Relaxed structures from a DFT study of Bi on Ta's site at the 1/2⟨111⟩ screw dislocation in Ta (Im-3m)

They can include metastable forms and reference structures, such as a clean host or a free molecule. Learned potentials proposed many of the starting structures, and made any amorphous part.

The defect in the dipole's cell (BiTa404), relaxed in PBEsol with the first 222 atoms held:
405
Lattice="20.1175 -20.9409 1.3583 20.1175 20.9409 -1.3583 0 0 8.5265" pbc="T T T"
Ta 11.43 10.471 -0.601
Ta 15.443 8.143 -0.408
Ta 23.479 8.151 -0.363
Ta 23.48 12.792 -0.355
Ta 19.458 5.823 -0.274
Ta 19.456 10.471 -0.34
Ta 19.476 1.164 -0.065
Ta 6.075 5.815 -0.018
Ta 15.485 -1.178 0.117
Ta 10.098 3.543 0.249
Ta 4.705 -1.177 0.336
Ta 10.095 8.146 0.263
Ta 11.452 -3.509 0.509
Ta 14.115 5.815 0.529
Ta 14.104 10.471 0.475
Ta 26.17 12.791 0.496
Ta 11.443 -8.153 0.598
Ta 18.118 8.146 0.607
Ta 22.138 10.472 0.596
Ta 8.746 1.156 0.714
Ta 4.737 3.485 0.741
Ta 22.137 5.828 0.661
Ta 22.138 15.115 0.682
Ta 18.129 3.491 0.756
Ta 7.401 -5.836 0.891
Ta 14.124 1.143 0.868
Ta 18.154 -1.172 1.024
Ta 22.176 -3.49 1.143
Ta 8.749 5.826 1.104
Ta 18.168 -5.827 1.238
Ta 3.366 -3.504 1.169
Ta 7.351 -1.213 1.179
Ta 22.187 -12.796 1.279
Ta 22.187 -8.145 1.292
Ta 14.141 -3.52 1.258
Ta 26.201 -10.47 1.424
Ta 14.135 -8.151 1.41
Ta 12.771 8.145 1.365
Ta 12.771 3.489 1.484
Ta 16.779 10.472 1.513
Ta 24.824 10.471 1.48
Ta 10.095 -5.832 1.634
Ta 10.096 -1.192 1.639
Ta 16.785 5.818 1.579
Ta 20.797 8.15 1.568
Ta 20.796 12.794 1.581
Ta 24.825 15.109 1.56
Ta 20.803 3.499 1.711
Ta 16.803 1.158 1.829
Ta 7.421 3.49 1.853
Ta 6.049 -3.521 2.023
Ta 20.829 -1.164 1.964
Ta 16.823 -3.507 2.117
Ta 12.84 -1.213 2.105
Ta 20.849 -10.471 2.239
Ta 20.847 -5.822 2.173
Ta 11.442 5.825 2.249
Ta 11.43 10.471 2.241
Ta 24.862 -12.799 2.291
Ta 16.826 -8.151 2.261
Ta 24.862 -8.143 2.306
Ta 12.789 -5.837 2.379
Ta 6.066 1.143 2.444
Ta 15.443 8.143 2.435
Ta 28.875 -10.47 2.5
Ta 23.479 8.151 2.48
Ta 19.456 10.471 2.502
Ta 23.48 12.792 2.488
Ta 11.444 1.152 2.59
Ta 15.453 3.483 2.594
Ta 19.458 5.823 2.568
Ta 8.746 -8.153 2.663
Ta 8.739 -3.509 2.764
Ta 19.476 1.164 2.777
Ta 6.075 5.815 2.825
Ta 19.502 -3.498 3.03
Ta 15.485 -1.178 2.959
Ta 23.519 -15.124 3.134
Ta 10.098 3.543 3.091
Ta 10.095 8.146 3.105
Ta 23.526 -10.471 3.228
Ta 19.508 -8.149 3.173
Ta 15.482 -5.833 3.197
Ta 23.52 -5.817 3.162
Ta 4.705 -1.177 3.178
Ta 14.104 10.471 3.317
Ta 26.17 12.791 3.339
Ta 27.534 -12.796 3.361
Ta 11.443 -8.153 3.44
Ta 11.452 -3.509 3.352
Ta 14.115 5.815 3.371
Ta 18.118 8.146 3.449
Ta 22.138 10.472 3.438
Ta 22.137 5.828 3.503
Ta 22.138 15.115 3.524
Ta 8.746 1.156 3.556
Ta 4.737 3.485 3.583
Ta 18.129 3.491 3.598
Ta 7.401 -5.836 3.733
Ta 14.124 1.143 3.71
Ta 18.154 -1.172 3.866
Ta 8.749 5.826 3.946
Ta 3.366 -3.504 4.011
Ta 22.176 -3.49 3.985
Ta 7.351 -1.213 4.021
Ta 22.187 -12.796 4.121
Ta 22.187 -8.145 4.134
Ta 18.168 -5.827 4.08
Ta 14.141 -3.52 4.1
Ta 12.771 8.145 4.207
Ta 26.201 -10.47 4.266
Ta 14.135 -8.151 4.252
Ta 12.771 3.489 4.326
Ta 24.824 10.471 4.322
Ta 16.785 5.818 4.422
Ta 20.797 8.15 4.41
Ta 16.779 10.472 4.355
Ta 20.796 12.794 4.423
Ta 24.825 15.109 4.402
Ta 10.095 -5.832 4.476
Ta 10.096 -1.192 4.481
Ta 20.803 3.499 4.553
Ta 16.803 1.158 4.671
Ta 7.421 3.49 4.695
Ta 20.829 -1.164 4.806
Ta 6.049 -3.521 4.865
Ta 12.84 -1.213 4.947
Ta 20.846 -5.822 5.015
Ta 16.823 -3.507 4.959
Ta 24.862 -12.799 5.134
Ta 20.849 -10.471 5.081
Ta 16.826 -8.151 5.103
Ta 24.862 -8.143 5.149
Ta 11.441 5.825 5.091
Ta 11.43 10.471 5.083
Ta 12.789 -5.837 5.221
Ta 28.875 -10.47 5.342
Ta 6.066 1.143 5.286
Ta 15.443 8.143 5.277
Ta 23.479 8.151 5.322
Ta 19.456 10.471 5.344
Ta 23.48 12.792 5.33
Ta 11.444 1.152 5.432
Ta 15.453 3.483 5.436
Ta 19.458 5.823 5.41
Ta 8.746 -8.153 5.505
Ta 8.739 -3.509 5.606
Ta 19.476 1.164 5.619
Ta 6.075 5.815 5.667
Ta 15.485 -1.178 5.801
Ta 19.502 -3.498 5.872
Ta 10.098 3.543 5.934
Ta 10.094 8.146 5.947
Ta 23.519 -15.124 5.976
Ta 19.508 -8.149 6.015
Ta 15.482 -5.833 6.039
Ta 23.52 -5.817 6.004
Ta 4.705 -1.177 6.02
Ta 23.526 -10.471 6.07
Ta 27.534 -12.796 6.204
Ta 11.452 -3.509 6.194
Ta 14.115 5.815 6.213
Ta 14.104 10.471 6.159
Ta 26.17 12.791 6.181
Ta 11.443 -8.153 6.282
Ta 22.137 5.828 6.345
Ta 18.118 8.146 6.291
Ta 22.138 10.472 6.28
Ta 8.746 1.156 6.398
Ta 4.736 3.485 6.425
Ta 18.129 3.491 6.441
Ta 22.138 15.115 6.365
Ta 7.401 -5.836 6.575
Ta 14.124 1.143 6.553
Ta 18.154 -1.172 6.708
Ta 22.176 -3.49 6.827
Ta 8.749 5.826 6.788
Ta 18.168 -5.827 6.922
Ta 3.366 -3.504 6.854
Ta 14.141 -3.52 6.942
Ta 7.351 -1.213 6.863
Ta 22.187 -12.796 6.963
Ta 22.187 -8.145 6.976
Ta 12.771 8.145 7.049
Ta 26.201 -10.47 7.108
Ta 14.135 -8.151 7.094
Ta 12.771 3.489 7.168
Ta 16.779 10.472 7.197
Ta 24.824 10.471 7.163
Ta 24.825 15.109 7.244
Ta 10.095 -5.832 7.318
Ta 10.096 -1.192 7.323
Ta 16.785 5.818 7.263
Ta 20.797 8.15 7.252
Ta 20.796 12.794 7.264
Ta 20.803 3.499 7.395
Ta 16.803 1.158 7.513
Ta 7.421 3.49 7.536
Ta 20.829 -1.164 7.649
Ta 6.049 -3.521 7.707
Ta 16.823 -3.507 7.802
Ta 12.839 -1.213 7.789
Ta 20.849 -10.471 7.924
Ta 16.826 -8.151 7.946
Ta 20.847 -5.822 7.858
Ta 11.442 5.825 7.933
Ta 24.862 -12.799 7.976
Ta 24.862 -8.143 7.991
Ta 12.789 -5.837 8.063
Ta 6.066 1.143 8.128
Ta 28.875 -10.47 8.185
Ta 8.746 -8.153 8.347
Ta 11.444 1.152 8.274
Ta 15.453 3.483 8.277
Ta 8.739 -3.509 8.448
Ta 19.502 -3.498 8.715
Ta 23.519 -15.124 8.819
Ta 23.52 -5.817 8.846
Ta 23.526 -10.471 8.913
Ta 19.508 -8.149 8.858
Ta 15.482 -5.833 8.882
Ta 27.534 -12.796 9.046
Ta 20.807 17.44 -1.098
Ta 27.517 10.471 -0.529
Ta 15.444 12.8 -0.397
Ta 19.459 15.121 -0.253
Ta 23.48 3.509 -0.217
Ta 34.355 3.64 -0.161
Ta 19.491 19.768 -0.014
Ta 30.222 5.815 0.288
Ta 27.528 -3.491 0.415
Ta 36.926 -1.151 0.393
Ta 30.151 1.198 0.384
Ta 27.534 -8.146 0.534
Ta 26.171 8.153 0.493
Ta 26.165 3.525 0.649
Ta 18.118 12.797 0.617
Bi 33.036 1.258 0.715
Ta 31.561 -5.827 0.786
Ta 18.124 17.455 0.785
Ta 22.149 1.173 0.874
Ta 26.176 -1.146 1.03
Ta 32.914 5.837 1.024
Ta 35.559 -3.466 1.135
Ta 31.536 -1.203 1.07
Ta 18.183 -15.104 1.218
Ta 18.169 -10.467 1.303
Ta 28.867 8.152 1.304
Ta 14.133 -12.773 1.408
Ta 26.189 -5.817 1.37
Ta 28.841 3.511 1.429
Ta 12.771 12.796 1.375
Ta 3.39 1.16 1.49
Ta 24.82 5.837 1.547
Ta 10.095 -10.47 1.632
Ta 30.212 -8.147 1.634
Ta 35.755 1.201 1.6
Ta 16.785 15.126 1.597
Ta 30.2 -3.554 1.658
Ta 20.805 17.439 1.745
Ta 24.815 1.179 1.787
Ta 20.84 -19.78 1.901
Ta 34.232 -5.811 1.905
Ta 16.86 -17.415 2.087
Ta 20.853 -15.116 2.147
Ta 24.847 -3.487 2.147
Ta 28.873 -1.159 2.145
Ta 31.521 3.53 2.081
Ta 31.56 8.154 2.087
Ta 16.827 -12.781 2.26
Ta 2.039 -1.175 2.278
Ta 34.238 -1.13 2.253
Ta 27.517 10.471 2.313
Ta 12.788 -10.467 2.433
Ta 27.514 5.839 2.369
Ta 15.444 12.798 2.444
Ta 28.865 -5.826 2.488
Ta 38.335 1.171 2.479
Ta 27.444 1.209 2.629
Ta 23.477 3.51 2.624
Ta 19.458 15.119 2.589
Ta 34.28 3.548 2.733
Ta 19.478 19.767 2.831
Ta 32.896 -3.487 2.855
Ta 23.498 -1.16 2.911
Ta 19.518 -17.434 2.992
Ta 30.198 5.846 3.143
Ta 15.485 -15.099 3.18
Ta 19.513 -12.789 3.161
Ta 36.91 -1.154 3.229
Ta 15.479 -10.465 3.264
Ta 27.528 -3.491 3.256
Ta 30.097 1.19 3.262
Ta 26.168 8.154 3.335
Ta 27.535 -8.146 3.376
Ta 26.156 3.524 3.492
Ta 18.119 12.795 3.46
Ta 31.558 -5.826 3.628
Ta 32.908 1.225 3.59
Ta 18.125 17.453 3.627
Ta 22.15 1.173 3.717
Ta 22.182 -17.448 3.944
Ta 31.533 -1.188 3.913
Ta 26.17 -1.148 3.872
Ta 32.902 5.828 3.865
Ta 35.57 -3.493 3.977
Ta 18.174 -15.107 4.059
Ta 18.167 -10.471 4.145
Ta 14.133 -12.785 4.248
Ta 26.188 -5.82 4.212
Ta 28.862 8.156 4.151
Ta 12.771 12.791 4.215
Ta 3.39 1.159 4.332
Ta 28.836 3.528 4.271
Ta 35.592 1.181 4.4
Ta 24.817 5.837 4.391
Ta 16.788 15.123 4.44
Ta 10.093 -10.469 4.473
Ta 30.212 -8.15 4.476
Ta 30.203 -3.546 4.493
Ta 24.813 1.182 4.629
Ta 20.802 17.442 4.585
Ta 34.231 -5.819 4.748
Ta 20.84 -19.78 4.753
Ta 16.831 -17.434 4.932
Ta 31.542 3.502 4.888
Ta 31.559 8.15 4.931
Ta 20.849 -15.118 4.99
Ta 24.848 -3.486 4.989
Ta 28.842 -1.164 4.993
Ta 16.823 -12.787 5.096
Ta 2.038 -1.175 5.121
Ta 34.222 -1.159 5.07
Ta 27.512 5.84 5.214
Ta 27.516 10.473 5.155
Ta 12.787 -10.472 5.277
Ta 28.863 -5.832 5.327
Ta 38.282 1.169 5.303
Ta 15.443 12.797 5.287
Ta 19.46 15.119 5.433
Ta 27.458 1.209 5.472
Ta 23.478 3.51 5.468
Ta 34.254 3.512 5.564
Ta 32.892 -3.512 5.693
Ta 19.48 19.774 5.672
Ta 19.502 -17.441 5.838
Ta 23.495 -1.157 5.754
Ta 15.483 -15.098 6.022
Ta 19.51 -12.79 6.002
Ta 30.203 5.838 5.974
Ta 15.48 -10.466 6.105
Ta 27.524 -3.497 6.1
Ta 36.913 -1.157 6.078
Ta 30.161 1.186 6.067
Ta 27.534 -8.145 6.219
Ta 26.17 8.153 6.178
Ta 26.165 3.523 6.332
Ta 18.118 12.797 6.302
Ta 32.938 1.168 6.364
Ta 31.555 -5.834 6.468
Ta 18.13 17.453 6.473
Ta 22.15 1.174 6.56
Ta 31.5 -1.249 6.719
Ta 26.175 -1.147 6.715
Ta 32.901 5.824 6.715
Ta 22.179 -17.451 6.786
Ta 35.574 -3.501 6.807
Ta 18.169 -15.115 6.898
Ta 18.169 -10.467 6.986
Ta 28.864 8.153 6.994
Ta 14.128 -12.784 7.088
Ta 26.187 -5.817 7.054
Ta 28.86 3.519 7.109
Ta 12.772 12.793 7.059
Ta 3.386 1.159 7.173
Ta 35.636 1.183 7.232
Ta 24.823 5.834 7.232
Ta 10.093 -10.47 7.317
Ta 30.212 -8.151 7.319
Ta 30.193 -3.559 7.337
Ta 16.786 15.129 7.286
Ta 24.82 1.18 7.469
Ta 20.833 -19.781 7.592
Ta 34.231 -5.818 7.593
Ta 31.573 3.5 7.705
Ta 16.828 -17.43 7.768
Ta 20.849 -15.118 7.829
Ta 24.845 -3.487 7.832
Ta 28.859 -1.139 7.844
Ta 31.56 8.147 7.774
Ta 16.827 -12.781 7.935
Ta 34.234 -1.194 7.878
Ta 2.039 -1.176 7.963
Ta 12.786 -10.469 8.117
Ta 38.282 1.172 8.144
Ta 27.521 5.838 8.057
Ta 28.862 -5.829 8.17
Ta 27.45 1.211 8.309
Ta 32.88 -3.501 8.534
Ta 23.499 -1.158 8.595
Ta 19.512 -17.44 8.677
Ta 15.51 -15.054 8.846
Ta 19.514 -12.788 8.845
Ta 15.48 -10.465 8.948
Ta 22.182 -17.449 9.628

The defect in the dipole's cell (BiTa404), relaxed in PBEsol with the first 222 atoms held:
405
Lattice="20.1175 -20.9409 1.3583 20.1175 20.9409 -1.3583 0 0 8.5265" pbc="T T T"
Ta 20.804 17.443 -1.094
Ta 27.516 10.471 -0.531
Ta 23.479 8.151 -0.363
Ta 23.48 12.792 -0.355
Ta 19.458 5.823 -0.274
Ta 19.456 10.471 -0.34
Ta 19.476 1.164 -0.065
Ta 19.476 19.778 -0.01
Ta 15.485 -1.178 0.117
Ta 10.098 3.543 0.249
Ta 4.705 -1.177 0.336
Ta 30.211 5.833 0.265
Ta 11.452 -3.509 0.509
Ta 26.17 8.152 0.489
Ta 26.17 12.791 0.496
Ta 11.443 -8.153 0.598
Ta 18.118 8.146 0.607
Ta 22.138 10.472 0.596
Ta 8.746 1.156 0.714
Ta 4.737 3.485 0.741
Ta 22.137 5.828 0.661
Ta 22.138 15.115 0.682
Ta 18.129 3.491 0.756
Ta 7.401 -5.836 0.891
Ta 14.124 1.143 0.868
Ta 18.154 -1.172 1.024
Ta 32.905 5.837 1.008
Ta 18.167 -15.114 1.217
Ta 3.366 -3.504 1.169
Ta 7.351 -1.213 1.179
Ta 18.167 -10.471 1.303
Ta 14.141 -3.52 1.258
Ta 28.863 8.154 1.301
Ta 14.135 -12.79 1.402
Ta 14.135 -8.151 1.41
Ta 3.385 1.16 1.489
Ta 12.771 3.489 1.484
Ta 24.823 5.833 1.543
Ta 24.824 10.471 1.48
Ta 10.094 -10.47 1.628
Ta 10.095 -5.832 1.634
Ta 10.096 -1.192 1.639
Ta 16.785 5.818 1.579
Ta 20.797 8.15 1.568
Ta 20.796 12.794 1.581
Ta 24.825 15.109 1.56
Ta 20.803 3.499 1.711
Ta 20.804 17.443 1.748
Ta 16.803 1.158 1.829
Ta 20.829 -19.777 1.908
Ta 7.421 3.49 1.853
Ta 6.049 -3.521 2.023
Ta 16.822 -17.436 2.087
Ta 20.845 -15.119 2.147
Ta 16.823 -3.507 2.117
Ta 12.84 -1.213 2.105
Ta 31.56 8.154 2.078
Ta 16.825 -12.791 2.253
Ta 16.826 -8.151 2.261
Ta 2.035 -1.172 2.281
Ta 27.516 10.471 2.311
Ta 12.789 -10.47 2.43
Ta 12.789 -5.837 2.379
Ta 6.066 1.143 2.444
Ta 27.517 5.838 2.362
Ta 38.271 1.172 2.46
Ta 23.479 8.151 2.48
Ta 19.456 10.471 2.502
Ta 23.48 12.792 2.488
Ta 11.444 1.152 2.59
Ta 15.453 3.483 2.594
Ta 19.458 5.823 2.568
Ta 8.746 -8.153 2.663
Ta 8.739 -3.509 2.764
Ta 19.476 1.164 2.777
Ta 19.476 19.778 2.833
Ta 19.501 -17.442 2.993
Ta 15.485 -1.178 2.959
Ta 10.098 3.543 3.091
Ta 30.211 5.833 3.107
Ta 15.48 -15.108 3.181
Ta 19.509 -12.793 3.16
Ta 15.482 -5.833 3.197
Ta 4.705 -1.177 3.178
Ta 15.481 -10.47 3.261
Ta 26.17 8.152 3.331
Ta 26.17 12.791 3.339
Ta 11.443 -8.153 3.44
Ta 11.452 -3.509 3.352
Ta 18.118 8.146 3.449
Ta 22.138 10.472 3.438
Ta 22.137 5.828 3.503
Ta 22.138 15.115 3.524
Ta 8.746 1.156 3.556
Ta 4.737 3.485 3.583
Ta 18.129 3.491 3.598
Ta 7.401 -5.836 3.733
Ta 14.124 1.143 3.71
Ta 32.905 5.837 3.85
Ta 22.175 -17.45 3.944
Ta 18.154 -1.172 3.866
Ta 3.366 -3.504 4.011
Ta 7.351 -1.213 4.021
Ta 18.167 -15.114 4.059
Ta 18.167 -10.471 4.145
Ta 14.141 -3.52 4.1
Ta 28.863 8.154 4.143
Ta 14.135 -12.79 4.245
Ta 14.135 -8.151 4.252
Ta 3.385 1.16 4.331
Ta 12.771 3.489 4.326
Ta 24.824 10.471 4.322
Ta 16.785 5.818 4.422
Ta 24.823 5.833 4.386
Ta 20.797 8.15 4.41
Ta 20.796 12.794 4.423
Ta 24.825 15.109 4.402
Ta 10.094 -10.47 4.47
Ta 10.095 -5.832 4.476
Ta 10.096 -1.192 4.481
Ta 20.803 3.499 4.553
Ta 20.804 17.443 4.59
Ta 16.803 1.158 4.671
Ta 7.421 3.49 4.695
Ta 20.829 -19.777 4.751
Ta 16.822 -17.436 4.93
Ta 6.049 -3.521 4.865
Ta 12.84 -1.213 4.947
Ta 31.56 8.154 4.92
Ta 20.845 -15.119 4.989
Ta 16.823 -3.507 4.959
Ta 16.824 -12.791 5.095
Ta 16.826 -8.151 5.103
Ta 2.035 -1.172 5.123
Ta 12.789 -5.837 5.221
Ta 27.517 5.837 5.204
Ta 27.516 10.471 5.153
Ta 12.789 -10.47 5.272
Ta 6.066 1.143 5.286
Ta 38.271 1.172 5.302
Ta 23.479 8.151 5.322
Ta 19.456 10.471 5.344
Ta 23.48 12.792 5.33
Ta 11.444 1.152 5.432
Ta 15.453 3.483 5.436
Ta 19.458 5.823 5.41
Ta 8.746 -8.153 5.505
Ta 8.739 -3.509 5.606
Ta 19.476 1.164 5.619
Ta 19.476 19.778 5.675
Ta 19.501 -17.442 5.835
Ta 15.485 -1.178 5.801
Ta 10.098 3.543 5.934
Ta 30.211 5.833 5.949
Ta 15.48 -15.108 6.023
Ta 19.509 -12.793 6.002
Ta 15.482 -5.833 6.039
Ta 4.705 -1.177 6.02
Ta 15.481 -10.47 6.103
Ta 11.452 -3.509 6.194
Ta 26.17 8.152 6.173
Ta 26.17 12.791 6.181
Ta 11.443 -8.153 6.282
Ta 22.137 5.828 6.345
Ta 18.118 8.146 6.291
Ta 22.138 10.472 6.28
Ta 8.746 1.156 6.398
Ta 4.736 3.485 6.425
Ta 18.129 3.491 6.441
Ta 22.138 15.115 6.365
Ta 7.401 -5.836 6.575
Ta 14.124 1.143 6.553
Ta 18.154 -1.172 6.708
Ta 32.905 5.837 6.692
Ta 22.175 -17.45 6.786
Ta 18.167 -15.114 6.901
Ta 3.366 -3.504 6.854
Ta 14.141 -3.52 6.942
Ta 7.351 -1.213 6.863
Ta 18.167 -10.471 6.987
Ta 28.863 8.154 6.985
Ta 14.135 -12.79 7.087
Ta 14.135 -8.151 7.094
Ta 3.385 1.16 7.173
Ta 12.771 3.489 7.168
Ta 24.823 5.833 7.227
Ta 24.824 10.471 7.163
Ta 24.825 15.109 7.244
Ta 10.094 -10.47 7.313
Ta 10.095 -5.832 7.318
Ta 10.096 -1.192 7.323
Ta 16.785 5.818 7.263
Ta 20.797 8.15 7.252
Ta 20.796 12.794 7.264
Ta 20.803 3.499 7.395
Ta 16.803 1.158 7.513
Ta 7.421 3.49 7.536
Ta 20.829 -19.777 7.593
Ta 6.049 -3.521 7.707
Ta 16.822 -17.436 7.772
Ta 20.845 -15.119 7.831
Ta 16.823 -3.507 7.802
Ta 12.839 -1.213 7.789
Ta 31.56 8.154 7.762
Ta 16.824 -12.791 7.938
Ta 16.826 -8.151 7.946
Ta 2.035 -1.172 7.965
Ta 27.517 5.838 8.046
Ta 12.789 -10.47 8.114
Ta 12.789 -5.837 8.063
Ta 6.066 1.143 8.128
Ta 38.271 1.173 8.144
Ta 8.746 -8.153 8.347
Ta 11.444 1.152 8.274
Ta 15.453 3.483 8.277
Ta 8.739 -3.509 8.448
Ta 19.501 -17.442 8.678
Ta 19.508 -12.793 8.845
Ta 15.48 -15.108 8.865
Ta 15.481 -10.47 8.946
Ta 15.482 -5.833 8.882
Ta 22.175 -17.45 9.629
Ta 11.436 10.463 -0.6
Ta 15.449 8.14 -0.406
Ta 15.451 12.793 -0.389
Ta 23.479 3.512 -0.218
Ta 19.461 15.121 -0.247
Ta 34.259 3.523 -0.125
Ta 6.073 5.809 -0.016
Ta 30.209 1.208 0.271
Ta 10.097 8.136 0.267
Ta 27.508 -3.41 0.409
Ta 36.924 -1.158 0.41
Ta 14.115 5.815 0.528
Ta 14.113 10.465 0.479
Ta 27.483 -8.259 0.581
Ta 26.163 3.527 0.64
Ta 18.122 12.796 0.621
Ta 32.96 1.216 0.72
Ta 18.132 17.453 0.798
Ta 31.643 -5.829 0.857
Ta 22.15 1.176 0.874
Ta 26.165 -1.107 1.04
Ta 22.178 -3.491 1.135
Ta 8.749 5.821 1.106
Ta 18.17 -5.827 1.236
Ta 35.574 -3.481 1.156
Ta 31.567 -1.155 1.159
Ta 22.183 -12.799 1.278
Ta 22.187 -8.144 1.286
Ta 26.175 -10.514 1.442
Ta 26.196 -5.815 1.356
Ta 28.854 3.518 1.391
Ta 12.775 8.14 1.365
Ta 12.776 12.792 1.386
Ta 16.782 10.47 1.517
Ta 35.604 1.179 1.562
Ta 16.788 15.125 1.608
Ta 30.228 -8.183 1.657
Ta 30.23 -3.509 1.658
Ta 24.82 1.183 1.784
Ta 34.262 -5.817 1.936
Ta 20.829 -1.164 1.962
Ta 31.568 3.512 1.979
Ta 24.859 -3.489 2.131
Ta 20.847 -10.47 2.238
Ta 20.846 -5.82 2.168
Ta 28.858 -1.146 2.153
Ta 11.443 5.821 2.25
Ta 11.441 10.458 2.244
Ta 24.858 -12.804 2.297
Ta 24.863 -8.141 2.297
Ta 34.24 -1.144 2.293
Ta 15.447 8.14 2.435
Ta 28.874 -10.48 2.505
Ta 15.443 12.797 2.456
Ta 28.884 -5.825 2.553
Ta 27.47 1.219 2.64
Ta 23.48 3.51 2.624
Ta 19.462 15.121 2.594
Ta 34.257 3.521 2.717
Ta 6.074 5.812 2.826
Ta 32.891 -3.497 2.889
Ta 23.5 -1.162 2.909
Ta 19.5 -3.498 3.028
Ta 23.517 -15.128 3.136
Ta 30.208 1.198 3.111
Ta 10.092 8.143 3.107
Ta 23.521 -10.468 3.228
Ta 19.507 -8.149 3.17
Ta 23.512 -5.816 3.153
Ta 27.534 -3.484 3.235
Ta 36.922 -1.159 3.253
Ta 14.113 10.472 3.32
Ta 27.538 -12.8 3.367
Ta 27.537 -8.151 3.388
Ta 14.117 5.811 3.371
Ta 26.164 3.526 3.482
Ta 18.121 12.797 3.464
Ta 32.958 1.213 3.562
Ta 18.132 17.452 3.64
Ta 31.563 -5.828 3.674
Ta 22.149 1.174 3.715
Ta 26.177 -1.132 3.877
Ta 8.749 5.822 3.946
Ta 22.18 -3.488 3.978
Ta 35.565 -3.484 4.002
Ta 31.557 -1.156 3.995
Ta 22.184 -12.797 4.122
Ta 22.19 -8.146 4.128
Ta 18.166 -5.827 4.079
Ta 26.186 -5.807 4.177
Ta 28.854 3.515 4.231
Ta 12.776 8.139 4.206
Ta 12.773 12.797 4.234
Ta 26.192 -10.481 4.271
Ta 35.602 1.179 4.404
Ta 16.783 10.47 4.357
Ta 30.211 -8.152 4.484
Ta 30.2 -3.536 4.491
Ta 16.787 15.125 4.452
Ta 24.819 1.184 4.621
Ta 34.24 -5.815 4.765
Ta 20.827 -1.162 4.801
Ta 31.569 3.513 4.82
Ta 20.846 -5.82 5.011
Ta 24.845 -3.479 4.975
Ta 28.864 -1.139 4.996
Ta 24.859 -12.802 5.136
Ta 20.848 -10.47 5.078
Ta 24.861 -8.14 5.146
Ta 34.241 -1.145 5.133
Ta 11.443 5.819 5.091
Ta 11.457 10.428 5.072
Ta 28.876 -10.477 5.348
Ta 28.846 -5.823 5.292
Ta 15.447 8.139 5.279
Ta 15.447 12.798 5.297
Ta 19.46 15.121 5.437
Ta 27.465 1.221 5.481
Ta 23.482 3.507 5.467
Ta 34.26 3.526 5.559
Ta 32.881 -3.496 5.733
Ta 23.498 -1.152 5.749
Ta 6.074 5.81 5.669
Ta 19.5 -3.497 5.871
Ta 23.519 -15.124 5.978
Ta 19.506 -8.148 6.014
Ta 23.49 -5.813 5.981
Ta 30.203 1.213 5.954
Ta 10.092 8.133 5.953
Ta 23.52 -10.473 6.069
Ta 27.505 -3.439 6.055
Ta 36.922 -1.159 6.094
Ta 27.532 -12.804 6.207
Ta 27.52 -8.175 6.214
Ta 14.117 5.811 6.213
Ta 14.119 10.465 6.165
Ta 26.163 3.527 6.324
Ta 18.122 12.796 6.306
Ta 32.963 1.225 6.404
Ta 31.554 -5.83 6.496
Ta 18.133 17.451 6.482
Ta 22.147 1.176 6.558
Ta 26.179 -1.129 6.721
Ta 22.174 -3.484 6.824
Ta 35.569 -3.486 6.843
Ta 31.579 -1.121 6.838
Ta 8.749 5.819 6.789
Ta 18.167 -5.827 6.921
Ta 22.183 -12.797 6.963
Ta 22.183 -8.148 6.973
Ta 26.117 -5.802 6.992
Ta 26.196 -10.474 7.114
Ta 28.852 3.521 7.075
Ta 12.777 8.139 7.056
Ta 12.782 12.785 7.072
Ta 35.605 1.18 7.247
Ta 16.785 10.468 7.2
Ta 30.265 -8.261 7.294
Ta 30.239 -3.46 7.297
Ta 16.786 15.124 7.288
Ta 24.815 1.185 7.461
Ta 34.222 -5.817 7.606
Ta 20.825 -1.162 7.645
Ta 31.567 3.515 7.663
Ta 24.854 -3.471 7.816
Ta 28.863 -1.12 7.835
Ta 20.845 -10.472 7.922
Ta 20.849 -5.821 7.859
Ta 11.442 5.819 7.934
Ta 24.858 -12.803 7.973
Ta 24.856 -8.149 7.986
Ta 34.248 -1.144 7.977
Ta 28.875 -10.496 8.191
Bi 28.874 -5.878 8.191
Ta 27.465 1.227 8.323
Ta 32.889 -3.488 8.573
Ta 23.496 -1.156 8.591
Ta 19.501 -3.498 8.713
Ta 23.517 -15.127 8.821
Ta 23.535 -5.815 8.836
Ta 23.514 -10.474 8.909
Ta 19.507 -8.149 8.855
Ta 27.536 -12.811 9.047
